Relaxed surfaces of HfLu11SiSb3O28 (C2/m)

Miller indices refer to the conventional cell with roughly a = 17.7 Å, b = 7.2 Å, c = 10.2 Å, beta = 125.2°. A slab's termination, or an adsorbate's site, needn't be the most stable one. Unless it was free, the lattice is the bulk crystal's, which may come from another functional.

A (30-1) slab (4 Hf, 44 Lu, 112 O, 12 Sb and 4 Si atoms), relaxed in r2SCAN with the first 74 atoms held:
176
Lattice="7.2197 0 0 0 25.1738 0 0 0 26.4624" pbc="T T F"
O 0 4.199 11.05
O 3.61 23.165 11.087
O 3.61 10.404 11.217
O 1.453 19.743 11.21
O 5.766 19.743 11.21
O 1.324 7.237 11.264
O 5.896 7.237 11.264
Lu 1.893 5.141 11.649
Lu 5.326 5.141 11.649
Lu 1.962 17.623 11.586
Lu 5.257 17.623 11.586
Lu 0 2.067 11.706
Sb 3.61 14.663 11.714
Sb 3.61 2.043 11.799
Si 0 8.353 11.756
Hf 3.61 8.353 11.756
Lu 0 14.638 11.806
Sb 0 20.94 11.756
Lu 3.61 20.94 11.756
Lu 1.893 11.564 11.864
Lu 5.326 11.564 11.864
Lu 1.962 24.256 11.926
Lu 5.257 24.256 11.926
O 1.324 9.468 12.248
O 5.896 9.468 12.248
O 3.61 6.301 12.295
O 1.453 22.136 12.302
O 5.766 22.136 12.302
O 3.61 18.714 12.426
O 0 12.506 12.462
O 0 25.053 12.597
O 2.119 2.981 12.67
O 5.101 2.981 12.67
O 2.172 15.59 12.677
O 5.048 15.59 12.677
O 3.61 12.972 12.779
O 3.61 0.434 12.942
O 0 7.872 13.52
O 0 20.508 13.683
O 1.491 5.325 13.793
O 5.729 5.325 13.793
O 1.438 17.89 13.786
O 5.782 17.89 13.786
O 3.61 8.427 13.865
O 0 14.766 14.037
O 3.61 20.974 14
O 0 2.005 14.167
O 2.157 11.344 14.161
O 5.063 11.344 14.161
O 2.286 24.012 14.214
O 4.934 24.012 14.214
Lu 1.647 9.224 14.537
Lu 5.572 9.224 14.537
Lu 1.717 21.916 14.599
Lu 5.503 21.916 14.599
Sb 0 6.264 14.664
Lu 0 12.541 14.706
Sb 3.61 12.541 14.706
Sb 0 18.817 14.749
Lu 3.61 18.842 14.656
Hf 0 25.127 14.706
Si 3.61 25.127 14.706
Lu 1.717 3.165 14.814
Lu 5.503 3.165 14.814
Lu 3.61 6.239 14.756
Lu 1.647 15.857 14.876
Lu 5.572 15.857 14.876
O 2.286 1.069 15.199
O 4.934 1.069 15.199
O 0 23.076 15.245
O 2.157 13.737 15.252
O 5.063 13.737 15.252
O 3.61 4.107 15.412
O 0 10.315 15.376
O 0 24.855 7.69
O 0 12.319 7.75
O 1.59 22.066 7.938
O 5.63 22.066 7.938
O 1.599 9.525 8.001
O 5.621 9.525 8.001
O 2.124 3.019 8.156
O 5.095 3.019 8.156
O 0 6.364 8.289
O 3.61 12.525 8.255
O 0 18.694 8.291
O 3.61 25.102 8.267
O 2.283 15.726 8.366
O 4.937 15.726 8.366
Sb 0 23.082 8.622
Lu 1.69 0.78 8.706
Lu 5.53 0.78 8.706
Sb 0 10.545 8.692
Lu 1.737 13.489 8.679
Lu 5.483 13.489 8.679
Sb 3.61 4.079 8.794
Lu 0 4.191 8.851
Lu 3.61 10.49 8.937
Hf 0 16.718 8.903
Lu 3.61 23.035 8.922
Si 3.61 16.683 8.971
Lu 1.665 20.01 8.964
Lu 5.554 20.01 8.964
Lu 1.582 7.552 9.067
Lu 5.638 7.552 9.067
O 2.21 5.377 9.296
O 5.01 5.377 9.296
O 0 14.711 9.337
O 2.35 17.922 9.311
O 4.869 17.922 9.311
O 0 1.993 9.488
O 3.61 20.791 9.54
O 3.61 8.204 9.699
O 1.451 11.425 9.756
O 5.769 11.425 9.756
O 0 21.344 9.825
O 1.395 23.959 9.767
O 5.825 23.959 9.767
O 0 8.878 10
O 3.61 3.719 10.722
O 3.61 16.305 10.653
O 2.108 13.76 10.831
O 5.112 13.76 10.831
O 2.15 1.128 10.859
O 5.069 1.128 10.859
O 0 16.839 10.893
O 1.459 7.178 15.604
O 5.76 7.178 15.604
O 3.61 16.641 15.569
O 1.502 19.72 15.631
O 5.718 19.72 15.631
O 0 4.588 15.741
O 0 17.175 15.81
O 3.61 24.602 16.463
O 3.61 12.136 16.637
O 2.215 9.521 16.696
O 5.005 9.521 16.696
O 2.159 22.055 16.706
O 5.061 22.055 16.706
O 0 0.102 16.763
O 0 12.689 16.923
O 3.61 6.313 16.974
O 3.61 18.77 17.126
O 1.4 2.929 17.167
O 5.82 2.929 17.167
O 1.259 15.558 17.151
O 5.96 15.558 17.151
Lu 2.028 0.754 17.395
Lu 5.192 0.754 17.395
Lu 0 10.445 17.54
Lu 1.945 13.47 17.498
Lu 5.275 13.47 17.498
Si 0 16.797 17.491
Lu 0 22.99 17.525
Lu 3.61 4.116 17.611
Hf 3.61 16.762 17.559
Sb 0 4.227 17.669
Lu 1.92 7.526 17.756
Lu 5.3 7.526 17.756
Sb 3.61 10.398 17.841
Lu 1.873 19.991 17.783
Lu 5.347 19.991 17.783
Sb 3.61 22.935 17.77
O 1.327 17.754 18.096
O 5.893 17.754 18.096
O 3.61 1.943 18.173
O 0 8.378 18.196
O 3.61 14.786 18.171
O 0 20.955 18.207
O 1.485 5.287 18.306
O 5.734 5.287 18.306
O 2.02 11.414 18.525
O 5.2 11.414 18.525
O 2.011 23.955 18.461
O 5.208 23.955 18.461
O 3.61 21.161 18.712
O 3.61 8.625 18.773

A (101) slab (4 Hf, 44 Lu, 112 O, 12 Sb and 4 Si atoms), relaxed in r2SCAN with the first 76 atoms held:
176
Lattice="7.2197 0 0 0 25.0283 0 0 0 26.2378" pbc="T T F"
O 3.61 24.841 10.782
O 0 18.712 10.921
O 0 6.312 11.004
O 3.61 12.392 10.989
O 1.438 3.251 11.051
O 5.782 3.251 11.051
O 1.491 15.751 11.07
O 5.729 15.751 11.07
Lu 1.962 5.413 11.532
Lu 5.257 5.413 11.532
Sb 0 2.034 11.605
Hf 0 8.325 11.635
Si 3.61 8.325 11.635
Lu 3.61 14.538 11.611
Lu 1.893 17.834 11.61
Lu 5.326 17.834 11.61
Lu 0 20.839 11.635
Sb 3.61 20.839 11.635
Lu 3.61 2.112 11.659
Lu 1.962 11.237 11.739
Lu 5.257 11.237 11.739
Sb 0 14.617 11.665
Lu 1.893 23.845 11.66
Lu 5.326 23.845 11.66
O 1.491 0.9 12.201
O 5.729 0.9 12.201
O 1.438 13.4 12.219
O 5.782 13.4 12.219
O 3.61 4.259 12.281
O 0 10.339 12.267
O 0 22.967 12.349
O 2.286 7.49 12.524
O 4.934 7.49 12.524
O 3.61 16.838 12.489
O 2.157 19.926 12.582
O 5.063 19.926 12.582
O 3.61 9.829 12.676
O 3.61 22.513 12.683
O 0 2.475 13.555
O 0 15.16 13.562
O 1.453 5.062 13.656
O 5.766 5.062 13.656
O 0 8.151 13.749
O 1.324 17.499 13.714
O 5.896 17.499 13.714
O 3.61 2.022 13.888
O 2.172 11.589 14.019
O 5.048 11.589 14.019
O 3.61 14.65 13.971
O 0 20.73 13.956
O 2.119 24.089 14.037
O 5.101 24.089 14.037
Lu 1.647 13.751 14.499
Lu 5.572 13.751 14.499
Lu 1.717 1.144 14.577
Lu 5.503 1.144 14.577
Sb 0 4.149 14.603
Lu 3.61 4.149 14.603
Lu 1.717 7.155 14.628
Lu 5.503 7.155 14.628
Sb 3.61 10.372 14.573
Lu 0 10.451 14.627
Si 0 16.664 14.603
Hf 3.61 16.664 14.603
Lu 0 22.876 14.578
Sb 3.61 22.955 14.632
Lu 1.647 19.576 14.706
Lu 5.572 19.576 14.706
O 2.119 9.238 15.168
O 5.101 9.238 15.168
O 0 12.597 15.249
O 3.61 18.677 15.234
O 2.172 21.738 15.186
O 5.048 21.738 15.186
O 3.61 6.277 15.317
O 0 0.148 15.456
O 0 10.623 7.615
O 0 23.52 7.678
O 1.585 13.407 7.8
O 5.635 13.407 7.8
O 1.978 0.944 7.881
O 5.241 0.944 7.881
O 2.106 7.41 7.995
O 5.113 7.41 7.995
O 2.15 19.985 8.002
O 5.069 19.985 8.002
O 0 4.084 8.118
O 0 16.598 8.084
O 3.61 10.432 8.159
O 3.61 23.167 8.178
Sb 0 12.399 8.499
Lu 1.685 22.193 8.549
Lu 5.535 22.193 8.549
Sb 3.61 18.89 8.639
Hf 3.61 0.154 8.694
Lu 0 6.182 8.737
Sb 3.61 6.409 8.703
Lu 1.723 9.552 8.656
Lu 5.497 9.552 8.656
Lu 0 18.763 8.719
Lu 1.648 2.858 8.795
Lu 5.571 2.858 8.795
Lu 3.61 12.479 8.79
Lu 1.624 15.422 8.807
Lu 5.595 15.422 8.807
Si 0 24.74 8.85
O 2.198 17.599 9.102
O 5.022 17.599 9.102
O 2.202 5.106 9.19
O 5.018 5.106 9.19
O 0 20.978 9.274
O 3.61 14.718 9.42
O 3.61 2.299 9.524
O 0 8.424 9.541
O 0 1.392 9.584
O 1.412 11.569 9.651
O 5.807 11.569 9.651
O 0 14.127 9.732
O 1.296 24.128 9.668
O 5.924 24.128 9.668
O 3.61 6.839 10.601
O 3.61 19.166 10.591
O 2.151 21.731 10.674
O 5.068 21.731 10.674
O 2.267 9.146 10.764
O 4.953 9.146 10.764
O 1.343 15.842 15.474
O 5.877 15.842 15.474
O 1.459 3.257 15.564
O 5.761 3.257 15.564
O 0 5.823 15.646
O 0 18.15 15.636
O 3.61 10.862 16.506
O 2.314 0.861 16.569
O 4.905 0.861 16.569
O 2.197 13.42 16.587
O 5.022 13.42 16.587
O 3.61 16.565 16.697
O 0 22.69 16.714
O 3.61 23.596 16.654
O 0 10.271 16.818
O 3.61 4.011 16.964
O 1.408 19.883 17.048
O 5.812 19.883 17.048
O 1.412 7.39 17.136
O 5.808 7.39 17.136
Si 3.61 0.248 17.388
Lu 1.986 9.567 17.431
Lu 5.234 9.567 17.431
Lu 0 12.51 17.447
Lu 1.961 22.131 17.443
Lu 5.258 22.131 17.443
Lu 3.61 6.226 17.519
Sb 0 18.579 17.535
Lu 3.61 18.807 17.501
Hf 0 24.835 17.544
Sb 0 6.099 17.599
Lu 1.887 15.437 17.582
Lu 5.333 15.437 17.582
Lu 1.925 2.796 17.689
Lu 5.295 2.796 17.689
Sb 3.61 12.59 17.739
O 0 1.821 18.059
O 0 14.557 18.079
O 3.61 20.905 18.12
O 1.459 5.004 18.236
O 5.76 5.004 18.236
O 3.61 8.391 18.153
O 1.503 17.579 18.243
O 5.716 17.579 18.243
O 2.025 11.582 18.438
O 5.195 11.582 18.438
O 1.632 24.045 18.357
O 5.588 24.045 18.357
O 3.61 1.469 18.56
O 3.61 14.366 18.623

A (100) slab (2 Hf, 22 Lu, 56 O, 6 Sb and 2 Si atoms), relaxed in r2SCAN with the first 32 atoms held:
88
Lattice="7.2197 0 0 0 10.2454 0 0 0 30.1558" pbc="T T F"
O 3.61 3.712 13.076
O 3.61 6.354 13.135
Lu 1.893 2.391 13.215
Lu 5.326 2.391 13.215
O 0 5.701 13.173
Lu 1.647 7.392 13.225
Lu 5.572 7.392 13.225
O 3.61 0.713 13.277
O 0 1.276 13.268
O 0 8.767 13.282
O 1.491 3.776 14.862
O 5.729 3.776 14.862
O 2.172 8.877 14.869
O 5.048 8.877 14.869
Sb 0 5.045 15.034
Lu 0 10.156 15.032
Lu 3.61 5.078 15.123
Sb 3.61 10.189 15.122
O 2.119 1.213 15.294
O 5.101 1.213 15.294
O 1.438 6.358 15.287
O 5.782 6.358 15.287
Lu 1.717 2.598 16.941
Lu 5.503 2.598 16.941
O 3.61 3.713 16.888
O 0 4.276 16.878
O 3.61 6.467 16.874
Lu 1.962 7.842 16.931
Lu 5.257 7.842 16.931
O 0 8.881 17.021
O 3.61 9.533 16.983
O 0 1.277 17.08
O 1.574 3.945 7.757
O 5.646 3.945 7.757
Sb 0 5.195 7.959
O 1.473 6.498 7.975
O 5.747 6.498 7.975
Lu 3.61 5.143 8.137
O 3.61 9.296 9.538
O 0 1.547 9.713
Lu 1.867 7.824 9.73
Lu 5.353 7.824 9.73
Lu 1.591 2.853 9.78
Lu 5.629 2.853 9.78
O 3.61 3.789 9.814
O 0 4.547 9.793
O 3.61 6.391 9.814
O 0 8.766 9.816
O 2.188 1.27 11.162
O 5.032 1.27 11.162
O 1.362 6.282 11.238
O 5.857 6.282 11.238
Sb 3.61 10.169 11.339
Lu 0 10.242 11.358
Si 0 5.131 11.491
Hf 3.61 5.087 11.533
O 1.322 3.905 11.71
O 5.898 3.905 11.71
O 2.154 8.921 11.719
O 5.066 8.921 11.719
O 2.288 1.084 18.446
O 4.932 1.084 18.446
O 1.456 6.313 18.437
O 5.764 6.313 18.437
Hf 0 10.147 18.623
Si 3.61 10.104 18.665
Lu 3.61 4.992 18.798
Sb 0 5.065 18.817
O 2.247 8.952 18.918
O 4.972 8.952 18.918
O 1.422 3.719 18.994
O 5.797 3.719 18.994
O 0 1.2 20.342
O 3.61 6.469 20.34
O 0 8.843 20.342
O 3.61 0.442 20.363
Lu 2.019 2.136 20.376
Lu 5.201 2.136 20.376
O 3.61 3.442 20.443
Lu 1.743 7.411 20.426
Lu 5.477 7.411 20.426
O 0 5.938 20.618
Lu 0 10.092 22.019
O 2.137 8.737 22.18
O 5.083 8.737 22.18
Sb 3.61 10.039 22.197
O 2.036 1.044 22.398
O 5.184 1.044 22.398

A (40-1) slab (3 Hf, 33 Lu, 84 O, 9 Sb and 3 Si atoms), relaxed in r2SCAN with the first 53 atoms held:
132
Lattice="7.2197 0 0 3.6099 17.0322 0 0 0 28.8607" pbc="T T F"
Lu 3.61 9.219 11.827
O 7.22 4.947 11.98
Lu 1.717 6.202 12.416
Lu 5.503 6.202 12.416
O 5.782 10.308 12.52
O 8.658 10.308 12.52
O 2.286 1.836 12.575
O 4.934 1.836 12.575
O 3.61 15.326 12.659
O 3.61 7.233 12.843
Si 3.61 3.02 12.867
Hf 7.22 3.02 12.867
O 7.22 15.84 12.891
O 7.22 7.747 13.074
O 2.286 4.205 13.158
O 4.934 4.205 13.158
O 5.048 12.765 13.213
O 9.392 12.765 13.213
Lu 5.326 16.871 13.317
Lu 9.113 16.871 13.317
O 7.22 1.093 13.753
Lu 7.22 13.854 13.906
O 3.61 9.732 14.002
Sb 3.61 13.845 14.001
Lu 5.257 10.952 14.64
Lu 9.182 10.952 14.64
O 3.61 2.853 14.688
O 1.453 6.383 14.717
O 5.766 6.383 14.717
O 5.101 14.921 14.697
O 9.339 14.921 14.697
O 7.22 3.459 14.931
Lu 3.61 7.656 15.047
Sb 7.22 7.656 15.047
O 7.22 11.853 15.163
O 2.119 0.391 15.397
O 5.101 0.391 15.397
O 5.766 8.929 15.377
O 8.673 8.929 15.377
O 3.61 12.459 15.406
Lu 1.962 4.361 15.454
Lu 5.257 4.361 15.454
Sb 3.61 1.467 16.092
O 3.61 5.581 16.092
Lu 7.22 1.458 16.187
O 7.22 14.219 16.341
Lu 5.503 15.473 16.777
Lu 8.936 15.473 16.777
O 2.172 2.547 16.88
O 5.048 2.547 16.88
O 4.934 11.107 16.935
O 9.505 11.107 16.935
O 7.22 7.565 17.02
O 3.61 12.52 7.625
O 3.61 6.231 8.224
O 5.901 9.646 8.258
O 8.538 9.646 8.258
Lu 5.293 13.861 8.261
Lu 9.146 13.861 8.261
O 7.22 14.74 8.483
O 3.61 15.344 8.581
O 7.22 6.512 8.685
Hf 3.61 10.722 8.655
Si 7.22 10.658 8.727
O 5.942 11.945 8.86
O 8.498 11.945 8.86
O 2.007 3.545 8.951
O 5.213 3.545 8.951
Lu 1.87 7.524 8.958
Lu 5.349 7.524 8.958
O 3.61 8.836 9.403
Sb 3.61 4.655 9.463
O 3.61 0.582 9.741
Lu 7.22 4.642 9.72
Lu 2.021 1.811 10.354
Lu 5.198 1.811 10.354
O 2.16 5.699 10.363
O 5.06 5.699 10.363
O 7.22 10.62 10.429
O 5.053 14.125 10.386
O 9.386 14.125 10.386
Lu 7.22 15.626 10.54
O 3.61 11.224 10.57
Sb 3.61 15.467 10.578
O 7.22 2.533 10.863
O 5.065 16.716 10.947
O 9.375 16.716 10.947
O 3.61 3.254 11.044
O 5.719 8.169 11.027
O 8.72 8.169 11.027
Lu 5.596 12.136 11.166
Lu 8.844 12.136 11.166
Sb 7.22 9.196 11.763
O 7.22 13.3 11.793
O 3.61 8.133 17.203
Si 3.61 12.258 17.187
Hf 7.22 12.282 17.16
O 3.61 16.465 17.264
O 3.61 0.011 17.452
O 1.381 4.956 17.503
O 5.838 4.956 17.503
O 4.932 13.495 17.492
O 9.507 13.495 17.492
Lu 5.487 8.976 17.771
Lu 8.952 8.976 17.771
Lu 3.61 6.043 18.211
O 7.22 10.363 18.163
O 7.22 1.897 18.352
Sb 7.22 6.025 18.464
Lu 1.691 3.243 18.924
Lu 5.528 3.243 18.924
O 1.593 7.066 19.007
O 5.626 7.066 19.007
O 3.61 12.181 18.994
O 5.843 15.675 19.14
O 8.596 15.675 19.14
O 3.61 4.134 19.232
O 7.22 12.782 19.241
Sb 3.61 0.023 19.407
Lu 3.61 16.954 19.378
O 7.22 4.46 19.724
Lu 5.2 13.665 19.694
Lu 9.239 13.665 19.694
O 2.13 9.762 19.842
O 5.09 9.762 19.842
O 2.115 1.142 19.882
O 5.104 1.142 19.882
Lu 7.22 10.86 20.22
O 3.61 14.904 20.297
Sb 3.61 10.883 20.439
O 5.169 11.953 21.141
O 9.271 11.953 21.141
